Relaxed structures: amorphous As22Sn15Ge13Se50

A learned potential made each cell by melting and quenching, and DFT then relaxed it at 0 K.

A cell of the glass, with its volume free (22 As, 13 Ge, 50 Se and 15 Sn atoms), relaxed in r2SCAN+rVV10:
100
Lattice="14.2461 0 0 0 14.2461 0 0 0 14.2461" pbc="T T T"
Se 13.329 12.555 0.329
Sn 3.543 2.504 0.4
Se 8.43 9.534 0.399
Se 4.868 8.597 0.546
Se 11.652 8.538 1
As 6.247 10.439 1.112
Ge 11.19 11.985 1.156
Sn 6.138 0.758 1.276
As 6.174 5.365 1.257
Se 3.795 4.981 1.431
Se 1.122 2.025 1.49
Se 1.06 9.309 1.55
As 11.218 3.003 1.704
Se 12.821 4.756 1.784
Se 2.913 12.824 1.89
Se 10.194 13.988 2.238
As 12.292 0.909 2.627
As 11.747 10.172 2.736
Sn 0.457 11.616 2.671
Ge 2.283 0.552 2.962
Se 6.508 13.024 3.106
As 8.019 2.495 3.402
Se 7.142 4.76 3.427
Sn 0.509 4.218 3.548
As 9.45 10.022 3.644
Sn 2.67 8.252 3.679
Se 4.079 1.936 3.763
As 10.272 3.38 4.001
Se 10.721 6.573 4.553
Se 0.311 7.066 4.631
Ge 5.605 0.287 4.672
Se 0.789 14.121 4.71
As 11.454 1.383 4.933
Sn 9.399 12.5 4.891
Se 2.029 10.478 5.132
Se 6.009 9.776 5.182
As 10.763 8.827 5.342
Se 7.362 1.661 5.564
As 12.982 9.82 5.613
Se 13.167 2.94 5.771
Ge 4.14 11.111 5.896
Se 12.027 11.949 6.079
Se 3.866 7.251 6.154
As 1.013 1.681 6.259
Sn 6.562 6.495 6.327
As 2.821 5.096 6.401
Se 4.586 13.397 6.458
As 0.505 5.909 6.755
As 11.044 6.012 6.928
Se 9.163 4.423 7.039
As 9.788 8.134 7.482
Se 8.128 11.612 7.476
Ge 6.434 9.924 7.572
Se 5.77 4.425 7.801
As 0.622 14.092 7.972
Se 4.265 10.675 8.264
Se 4.24 1.686 8.424
Se 0.777 7.7 8.372
Sn 10.682 11.661 8.478
As 3.586 4.895 8.714
Se 6.686 7.894 8.744
Se 12.813 0.73 8.879
Se 11.375 9.176 8.907
Sn 3.722 7.651 9.074
Se 7.995 0.791 9.437
Ge 9.249 4.261 9.42
Ge 2.288 0.932 9.483
Se 14.021 4.266 9.792
As 9.946 2.018 10.112
Se 10.722 5.945 10.094
Ge 0.792 6.406 10.517
Se 7.189 4.738 10.575
Sn 8.933 12.594 10.749
Sn 5.67 1.803 10.769
Ge 1.087 2.611 10.909
Se 3.531 13.704 10.886
Se 0.294 12.275 11.029
Ge 13.002 14.111 11.12
Se 6.239 10.335 11.524
Se 4.794 6.448 11.842
Se 13.215 7.431 11.759
Se 2.597 9.594 11.763
Se 10.626 10.128 11.924
Sn 8.664 8.193 12.056
Se 2.903 3.578 12.159
Se 10.92 13.755 12.18
Sn 12.042 5.029 12.315
Ge 4.705 8.711 12.388
Se 13.836 1.623 12.5
Se 9.757 2.481 12.459
Ge 8.413 4.459 12.649
As 1.872 13.261 12.612
Sn 2.307 6.212 12.918
Se 6.555 13.761 13.143
Ge 5.419 11.698 13.371
As 2.884 11.214 13.632
As 9.522 11.478 13.562
Sn 13.553 9.712 13.67
Se 9.658 6.144 13.777
Se 6.849 3.461 14.192

A cell of the glass, with its volume free (22 As, 13 Ge, 50 Se and 15 Sn atoms), relaxed in r2SCAN+rVV10:
100
Lattice="14.1694 0 0 0 14.1694 0 0 0 14.1694" pbc="T T T"
Ge 12.333 5.733 0.168
Se 5.517 8.316 0.203
As 2.587 2.532 0.338
Sn 4.114 11.021 0.322
Se 13.825 4.043 0.886
Ge 8.486 12.96 1.102
Sn 1.596 6.061 1.191
Se 1.313 12.736 1.21
Sn 5.978 2.122 1.67
Se 10.66 6.178 1.783
Ge 2.245 0.689 2.007
As 11.428 10.025 2.002
Se 8.263 8.42 2.124
Se 3.399 3.956 2.182
As 4.548 7.619 2.362
Se 6.855 11.982 2.47
Se 10.32 13.543 2.51
As 9.482 1.591 2.867
Ge 12.322 7.78 2.924
As 1.629 9.277 2.905
Se 4.368 0.125 2.966
As 4.006 9.873 3.24
Ge 0.707 11.508 3.193
As 9.525 9.828 3.619
Ge 6.667 7.592 3.681
Se 12.575 11.302 3.741
Se 0.76 1.244 3.75
Se 11.53 2.319 3.84
Sn 1.285 3.895 3.99
Sn 10.299 4.779 4.311
Se 6.88 5.352 4.559
Se 8.123 1.27 4.928
Se 10.511 7.952 4.853
Sn 7.914 12.61 4.925
Se 0.907 8.484 5.004
Se 1.469 12.284 5.345
Se 12.7 5.524 5.36
Sn 3.321 0.519 5.465
As 6.741 9.305 5.475
As 4.275 9.398 5.675
Se 3.323 3.471 5.874
Se 3.782 7.029 5.9
Se 5.492 12.938 6.098
Sn 10.518 0.844 6.232
Ge 5.897 6.104 6.637
As 0.682 10.361 6.615
Sn 12.187 8.646 6.923
Se 11.36 11.297 7.066
Se 13.864 2.383 7.172
Se 10.191 3.452 7.318
Se 7.295 7.905 7.324
Ge 12.471 4.339 7.399
Ge 1.869 3.194 7.744
As 9.149 11.311 7.801
As 0.598 6.726 7.932
As 2.624 9.727 8.129
Se 6.686 2.621 8.295
As 5.17 4.473 8.434
Se 8.821 13.624 8.378
Sn 6.026 13.518 8.676
Se 10.898 7.16 8.773
Se 2.787 1.437 9.044
Se 6.226 10.836 9.116
Se 1.901 5.078 9.171
As 12.852 5.862 9.314
As 2.791 11.806 9.405
Se 13.467 13.633 9.545
Sn 8.756 3.436 9.608
As 1.323 8.304 9.727
Se 13.52 9.645 9.749
As 8.104 5.943 10.071
Se 9.827 10.475 10.194
Ge 0.892 1.013 10.483
Se 4.935 7.518 10.642
As 5.814 5.228 10.742
As 4.503 10.642 10.787
Sn 0.612 11.811 10.973
Se 9.899 1.843 11.14
As 7.925 9.133 11.111
Se 14.117 2.934 11.375
As 7.918 11.564 11.63
Sn 11.356 13.156 11.707
Sn 12.042 8.921 12.057
Se 11.223 5.029 12.335
Se 5.271 12.32 12.349
Se 1.786 13.903 12.282
Ge 8.922 5.887 12.413
Ge 3.771 7.661 12.771
Se 13.121 11.284 12.946
Se 2.726 5.613 12.973
Se 2.318 9.541 12.981
Se 8.982 8.188 13.084
Ge 14.141 1.66 13.521
Se 4.622 1.767 13.609
Se 9.436 11.474 13.64
Se 11.955 0.577 13.726
Se 7.557 4.54 13.709
Sn 9.744 2.645 13.787
Se 7.64 0.606 14.061
Se 13.588 7.724 14.074

A cell of the glass, with its volume free (22 As, 13 Ge, 50 Se and 15 Sn atoms), relaxed in r2SCAN+rVV10:
100
Lattice="14.194 0 0 0 14.194 0 0 0 14.194" pbc="T T T"
Sn 0.252 8.258 0.178
Se 11.259 3.304 0.381
Se 7.767 10.09 0.497
Sn 1.22 2.148 0.652
Se 3.237 0.547 0.829
Se 7.996 1.821 0.917
Se 11.655 11.509 0.945
As 10.151 13.378 0.921
Se 4.592 7.13 1.21
Se 1.293 11.286 1.283
Ge 13.663 12.837 1.299
Se 11.986 8.085 1.496
Se 2.099 4.453 1.701
Se 8.782 6.422 1.677
Ge 8.328 12.005 1.784
Sn 6.819 4.259 2.129
Ge 3.209 12.439 2.313
Se 6.503 13.415 2.319
Sn 10.324 1.944 2.568
Se 13.611 2.757 2.645
As 4.561 10.194 2.581
As 3.73 6.625 3.413
Se 5.109 2.337 3.556
Se 13.214 13.25 3.614
Ge 9.641 5.777 3.751
As 12.472 7.748 3.882
Se 8.761 11.003 3.907
Se 0.597 7.18 4.043
Se 11.945 5.419 4.101
Se 8.651 3.671 4.194
Sn 6.154 11.522 4.21
As 2.062 1.247 4.396
As 1.265 9.472 4.422
As 13.792 1.27 4.47
Se 5.848 6.029 4.499
As 3.72 8.926 4.477
As 2.422 13.052 4.733
Se 8.976 7.664 5.031
Ge 6.586 1.119 5.139
Sn 10.138 13.276 5.06
Ge 4.97 3.953 5.342
Se 4.692 13.34 5.747
Se 11.861 11.359 5.897
Se 2.793 4.432 6.002
Se 6.472 9.852 6.333
Ge 2.446 2.133 6.769
Se 0.925 9.703 6.775
Se 6.238 2.825 6.969
Sn 0.639 12.475 6.952
Se 11.19 1.145 7.12
Ge 9.658 7.142 7.233
Se 8.263 13.111 7.187
Se 0.225 2.809 7.441
Se 10.234 4.846 7.553
Sn 3.887 10.363 7.587
Ge 13.495 0.648 7.753
As 11.807 8.183 7.856
Se 4.269 7.675 7.978
As 11.119 10.568 8.021
As 7.578 10.938 8.196
Sn 4.297 0.544 8.386
Se 7.798 7.639 8.644
Se 2.276 13.076 8.914
Sn 10.145 13.807 8.936
Se 0.319 5.977 9.111
As 13.178 11.393 9.138
Se 5.7 11.742 9.434
Se 3.648 4.211 9.771
As 9.407 4.525 9.811
Ge 3.344 7.679 10.081
Se 13.419 0.717 10.172
Se 8.523 1.129 10.218
As 11.401 8.058 10.29
Ge 9.207 6.924 10.416
Se 2.321 9.892 10.35
As 14.015 9.429 10.512
As 12.124 13.017 10.704
As 2.036 5.711 10.779
Ge 12.787 6.078 10.753
Se 11.46 4.057 10.924
Se 4.738 0.851 11.416
Se 9.354 11.622 11.56
Ge 3.694 2.917 11.795
Sn 6.551 10.298 11.811
Se 4.886 7.823 11.915
As 10.072 1.061 12.059
Se 1.368 2.682 12.237
Se 8.273 7.453 12.482
Sn 2.617 13.613 12.532
Se 13.568 10.26 12.655
Se 13.758 6.035 12.917
As 8.709 13.441 13.049
Sn 3.064 9.537 13.079
Se 4.589 11.701 13.235
Sn 10.053 9.544 13.292
As 9.152 2.998 13.359
Se 4.973 3.935 13.543
Se 13.572 0.312 13.897
Sn 10.868 6.058 14.004
As 3.232 5.536 14.091

A cell of the glass, with its volume free (22 As, 13 Ge, 50 Se and 15 Sn atoms), relaxed in r2SCAN+rVV10:
100
Lattice="14.1814 0 0 0 14.1814 0 0 0 14.1814" pbc="T T T"
Se 13.13 7.073 0.381
Ge 4.751 12.52 0.356
Se 6.52 14.09 0.454
As 3.678 7.622 0.604
As 0.538 10.336 0.595
Se 6.839 5.673 1.087
Ge 1.768 12.45 1.083
As 11.061 2.578 1.208
As 7 9.371 1.3
Sn 11.97 9.309 1.363
Se 2.359 5.665 1.485
Se 3.582 1.965 1.663
Se 9.274 1.044 1.782
Ge 1.237 1.693 1.828
Ge 0.494 7.091 2.157
As 5.591 7.488 2.316
Se 0.229 13.798 2.317
As 1.77 9.195 2.447
Se 3.735 12.411 2.492
As 10.592 4.55 2.657
Ge 8.151 5.021 2.974
Se 9.62 8.204 3.194
Se 6.952 11.004 3.175
Se 10.831 11.88 3.561
Se 0.556 3.096 3.713
Sn 3.454 3.783 3.757
Ge 8.866 1.86 3.959
Se 6.9 3.226 3.972
Se 13.523 6.421 4.125
Se 0.362 10.256 4.082
Ge 9.078 10.369 4.11
Sn 4.572 9.308 4.469
Se 10.783 3.123 4.577
As 8.02 6.933 4.553
Se 2.886 7.139 5.031
Ge 13.964 8.353 5.442
As 10.808 13.387 5.404
Se 8.506 0.072 5.493
Se 3.449 1.656 5.557
Ge 1.114 1.715 5.651
Se 3.526 11.371 5.831
Se 9.613 6.174 6.234
Se 0.288 13.721 6.201
Se 11.832 8.874 6.305
Sn 5.095 5.831 6.537
Se 8.729 10.397 6.46
Se 6.061 8.447 6.646
As 5.159 13.032 6.694
As 1.787 8.215 6.871
As 8.453 4.112 6.97
Se 0.001 2.881 7.407
As 12.618 10.883 7.398
As 10.303 11.954 7.382
Se 6.243 1.559 8.01
As 1.384 6.11 8.109
Sn 2.021 11.205 8.147
Ge 13.905 0.661 8.286
Se 10.218 3.396 8.421
Sn 9.148 0.936 8.49
As 6.533 11.988 8.536
As 3.48 13.602 8.45
Sn 3.562 2.464 8.561
Se 6.948 5.102 8.577
Ge 5.596 9.709 8.663
Se 3.668 5.795 8.789
Se 11.814 14.105 9.105
Sn 9.023 6.744 9.285
Se 12.598 10.016 9.592
As 12.558 6.177 9.709
Se 3.534 9.563 9.725
As 0.506 7.424 10.039
Se 7.333 8.77 10.098
Se 1.021 0.354 10.228
Ge 5.956 0.851 10.296
As 4.959 12.787 10.29
Se 1.198 3.765 10.718
Sn 0.6 11.219 10.938
Se 4.565 2.486 11.254
Se 8.118 1.254 11.351
Se 11.445 7.447 11.434
As 13.215 4.539 11.482
Sn 12.863 0.634 11.733
Se 7.697 11.611 11.653
Se 8.092 5.559 11.752
Sn 10.595 11.336 11.823
As 1.069 5.86 11.914
Sn 6.869 7.832 12.676
Se 4.473 6.57 12.8
Se 13.313 12.376 12.79
Se 1.609 9.512 12.869
Ge 8.112 13.463 12.917
Sn 7.503 3.323 13.241
Se 10.297 3.32 13.247
Se 2.841 13.29 13.292
Sn 2.77 3.557 13.427
Sn 10.167 6.281 13.534
Se 10.34 13.452 13.587
Se 10.087 9.404 13.731
Se 0.33 2.527 14.034
Se 5.214 10.228 13.993

A cell of the glass, with its volume free (22 As, 13 Ge, 50 Se and 15 Sn atoms), relaxed in r2SCAN+rVV10:
100
Lattice="14.1808 0 0 0 14.1808 0 0 0 14.1808" pbc="T T T"
Ge 2.084 3.784 0.14
Se 2.308 12.622 0.164
Se 8.233 6.403 0.264
Se 11.38 8.73 0.544
Se 4.944 9.675 0.632
Ge 10.425 10.905 0.786
Ge 2.687 10.416 0.888
Se 12.322 12.38 1.003
As 6.215 1.394 1.366
Se 5.731 13.218 1.526
As 8.605 0.62 1.625
Sn 13.769 1.266 1.61
Se 12.26 5.501 1.899
As 9.906 2.774 1.969
As 1.127 3.565 2.333
Sn 0.449 6.763 2.369
Se 8.058 8.326 2.848
Se 9.372 11.536 2.879
As 4.929 9.386 3.052
Se 6.68 4.142 3.174
Se 4.377 7.018 3.158
Se 11.65 1.772 3.255
As 3.161 2.59 3.328
Se 2.667 10.305 3.269
Se 2.941 0.058 3.404
Se 13.243 8.958 3.446
Se 8.047 0.713 4.055
As 8.653 3.085 4.113
Sn 6.745 6.522 4.167
As 9.559 9.591 4.285
Sn 5.498 13.36 4.386
As 0.162 1.577 4.937
Se 0.216 5.869 5.119
Se 10.53 6.32 5.078
Ge 12.651 7.522 5.14
As 2.028 3.137 5.429
Se 12.525 11.91 5.474
As 1.807 13.988 5.494
Sn 2.255 7.611 5.844
As 7.749 10.47 5.805
Se 5.286 1.423 5.998
Sn 0.902 11.035 6.106
As 5.923 7.714 6.407
Se 8.835 12.331 6.827
As 3.043 1.467 6.96
Se 4.107 11.507 7.103
As 13.369 1.287 7.17
Ge 10.804 5.165 7.157
Se 9.343 1.657 7.345
Se 3.274 5.425 7.26
Ge 11.122 11.769 7.284
As 6.972 4.153 7.381
Ge 11.443 2.776 7.467
Ge 12.72 8.218 7.463
As 7.93 8.623 7.527
Se 0.747 8.833 8.03
As 5.45 6.052 8.129
Se 10.996 9.623 8.309
Se 0.701 12.693 8.367
Sn 6.354 0.205 8.451
Se 0.669 2.527 8.507
Se 8.759 5.352 8.532
Se 12.307 6.242 8.67
Sn 4.079 9.117 8.751
Se 11.374 13.357 9.096
Se 6.374 2.828 9.331
Sn 3.129 12.378 9.273
Ge 1.739 5.55 9.426
Se 6.688 9.726 9.38
Se 11.692 2.908 9.844
Sn 9.079 2.517 9.875
Ge 13.254 12.413 10.141
Se 4.233 0.217 10.268
Se 3.077 3.668 10.454
Se 8.46 0.029 10.762
Se 3.207 10.483 10.9
Se 2.993 7.227 10.972
Sn 9.825 11.066 10.963
Se 9.348 8.221 11.183
Se 6.451 5.672 11.266
Se 12.677 10.444 11.385
Sn 0.361 2.473 11.574
Ge 4.072 5.329 11.803
Se 0.088 13.709 11.779
Sn 6.777 8.459 11.937
Se 11.484 5.796 12.217
As 9.199 3.251 12.493
As 8.168 1.035 12.946
Sn 5.071 13.095 12.918
Se 0.589 5.157 13.001
As 5.797 1.61 13.091
As 7.255 4.499 13.283
Ge 10.081 7.354 13.275
Se 2.29 1.644 13.405
Se 8.785 11.5 13.411
Sn 14.093 11.597 13.47
Se 12.328 2.306 13.681
Ge 12.63 4.637 13.965
Se 0.9 9.218 14.089
Se 4.074 5.118 14.167

A cell of the glass, with its volume free (22 As, 13 Ge, 50 Se and 15 Sn atoms), relaxed in r2SCAN+rVV10:
100
Lattice="14.0416 0 0 0 14.0416 0 0 0 14.0416" pbc="T T T"
Se 7.833 5.732 0.032
Ge 2.775 8.559 0.028
Se 8.278 12.156 0.138
Se 4.894 3.546 0.381
Se 1.445 5.008 0.46
Se 11.721 5.904 0.47
Se 1.333 11.692 0.892
As 8.804 3.805 1.101
As 4.961 11.391 1.306
As 5.286 13.839 1.341
Se 1.32 1.083 1.614
Se 11.712 1.128 1.739
Sn 7.996 0.244 1.915
Sn 10.918 8.022 2.027
Se 11.129 11.803 2.064
Ge 1.544 3.368 2.22
Se 7.301 8.712 2.241
Sn 5.288 6.77 2.251
Se 3.197 8.518 2.339
As 2.939 11.809 2.728
Se 7.293 3.2 2.82
As 11.52 3.243 2.795
As 3.451 0.287 2.988
As 6.659 10.873 3.08
Se 13.365 7.599 3.33
Se 3.441 4.131 3.525
Se 13.767 4.058 3.531
Ge 10.592 13.832 3.544
As 0.325 9.774 3.696
Se 9.635 6.252 3.755
Ge 12.228 10.993 3.972
Se 5.512 13.647 4.622
Se 5.034 10.188 4.809
As 10.294 9.751 4.935
Se 10.979 2.586 5.035
Se 5.599 6.293 4.998
Sn 7.856 7.967 4.999
Se 12.684 13.08 5.226
Sn 8.534 3.824 5.275
Sn 11.875 6.281 5.42
Ge 2.205 4.251 5.547
Sn 1.415 12.511 5.698
As 5.691 1.76 5.795
Se 1.068 6.374 5.92
Se 1.616 1.961 5.969
Se 9.354 11.6 6.044
Se 0.756 9.918 6.073
Se 7.948 1.299 6.2
Sn 4.096 8.103 6.34
Sn 4.415 12.169 6.624
Se 11.074 8.431 6.813
Sn 13.116 1.524 7.257
Se 3.465 4.55 7.64
Sn 11.58 11.664 7.582
As 8.336 6.288 7.704
Se 10.253 4.761 7.774
Se 4.804 1.031 7.949
Ge 1.333 5.672 8.193
Se 6.477 11.684 8.19
Se 0.633 13.331 8.185
Se 10.702 0.144 8.314
Ge 2.621 2.144 8.338
As 6.785 4.419 8.342
Se 5.53 7.9 8.679
As 8.799 3.049 8.884
Se 13.709 4.161 8.861
Se 2.914 10.671 9.343
Ge 5.267 10.147 9.448
As 0.225 9.218 9.665
Se 1.807 7.337 9.847
Sn 2.779 13.356 9.864
As 8.452 7.195 10.036
Se 9.658 10.983 10.076
Se 12.196 8.039 10.285
Se 7.65 0.112 10.412
Ge 9.895 13.366 10.359
As 6.776 5.417 10.68
As 10.305 5.661 10.823
As 13.01 0.999 11.002
Se 2.804 4.197 11.064
As 8.677 3.888 11.222
Sn 0.109 5.137 11.483
Ge 11.095 9.731 11.564
Se 6.072 10.151 11.681
Se 0.811 13.621 11.847
Ge 0.564 9.8 12.091
Se 11.093 0.184 12.212
Sn 6.717 12.586 12.243
As 5.953 2.291 12.643
Se 12.683 11.143 12.568
Se 13.322 2.691 12.673
Se 4.409 7.213 12.908
As 4.697 0.159 13.025
Sn 1.927 1.837 12.996
Ge 9.965 6.473 13.088
Se 9.51 8.85 13.117
As 2.648 10.862 13.064
Ge 3.474 5.024 13.159
Se 0.537 7.882 13.519
Se 8.119 1.813 13.712
